Ni3In2Ge (P6/mmm)

This crystal was modelled from Ni3In2Sn (P6/mmm; itself a constructed crystal) by replacing Sn by Ge.

Method
Our DFT code relaxed the cell in r2SCAN, with our DFT code's soft PAW datasets, plane waves to 500 eV, Gaussian smearing of 0.1 eV. A copy was also relaxed with the hybrid HSE06 (our DFT code) and PBEsol (our DFT code).

Computing times, on virtual CPUs of a shared Intel Xeon server
Method | k-points | One run
r2SCAN (our DFT code) | 8×8×8 | 51 s on 1 CPU
PBEsol (our DFT code) | 8×8×8 | 41 s on 1 CPU
SCAN+rVV10 (VASP) | 8×8×8 | not given
r2SCAN+rVV10 (our DFT code) | 8×8×8 | 34 s on 1 CPU
HSE06 (our DFT code) | 7×7×7 | 60 s on 4 CPUs
HISS (our DFT code) | 7×7×7 | 60 s on 4 CPUs
RPA@r2SCAN (VASP) | n/a | not given
One run is the wall time to compute the 6-atom cell from scratch, at fixed geometry with those k-points, plus any analysis of its bands, orbitals and charges, which differs between methods. The RPA's time for a cell covers about twenty starts of its program, on the primitive cell and several k-meshes, which count as one run.

The properties listed below are for a state with no moment on Ni. HSE06 tends to make a metal's bands too wide and its moments too large, so a GGA is often nearer to measurement. The density of states is a broadened average over interpolated bands, and can be 20% or more from the value at the Fermi level itself.

Structure
data_Ni3In2Ge
_symmetry_space_group_name_H-M 'P6/mmm'
_symmetry_Int_Tables_number 191
_cell_length_a 4.984
_cell_length_b 4.984
_cell_length_c 4.475
_cell_angle_alpha 90
_cell_angle_beta 90
_cell_angle_gamma 120
loop_
_atom_site_label
_atom_site_fract_x
_atom_site_fract_y
_atom_site_fract_z
Ni1 0 0.5 0
In1 0.3333 0.6667 0.5
Ge1 0 0 0

Properties
Property | Method and value
Formation energy (eV/atom) | r2SCAN gives −0.169, HSE06 gives −0.186, PBEsol gives −0.203
Volume per atom (Å³) | r2SCAN gives 16.04, HSE06 gives 16.01, PBEsol gives 15.83
Bulk modulus (GPa) | HSE06 gives 124, PBEsol gives 130
Density of states at E_F (states/eV per atom) | r2SCAN gives 0.54, HSE06 gives 0.38, PBEsol gives 0.56
Shear modulus (GPa) | PBEsol gives 53
Debye temperature from elasticity (K) | PBEsol gives 333

It has no band gap in r2SCAN, and the states at the Fermi level are mainly Ni d and In p. It has none in HSE06 or HISS either. The machine-learned potential SevenNet-0 disagrees on the shear modulus, giving 29 GPa.

Stability
At 0 K, r2SCAN finds it unstable, with imaginary vibration at the zone centre (down to 32i cm⁻¹), though HSE06 finds no imaginary vibration at the zone centre. The RPA's numerical error is about 5 meV per atom in a crystal with a clear gap and 15 in one without, or at times three times that, so it doesn't resolve smaller differences. Its formation energies count from magnetic elements whose own energies can be 0.1 to 0.2 eV per atom off. In RPA@r2SCAN (VASP), at the r2SCAN geometry, this crystal's formation energy from the elements is −0.154 eV/atom.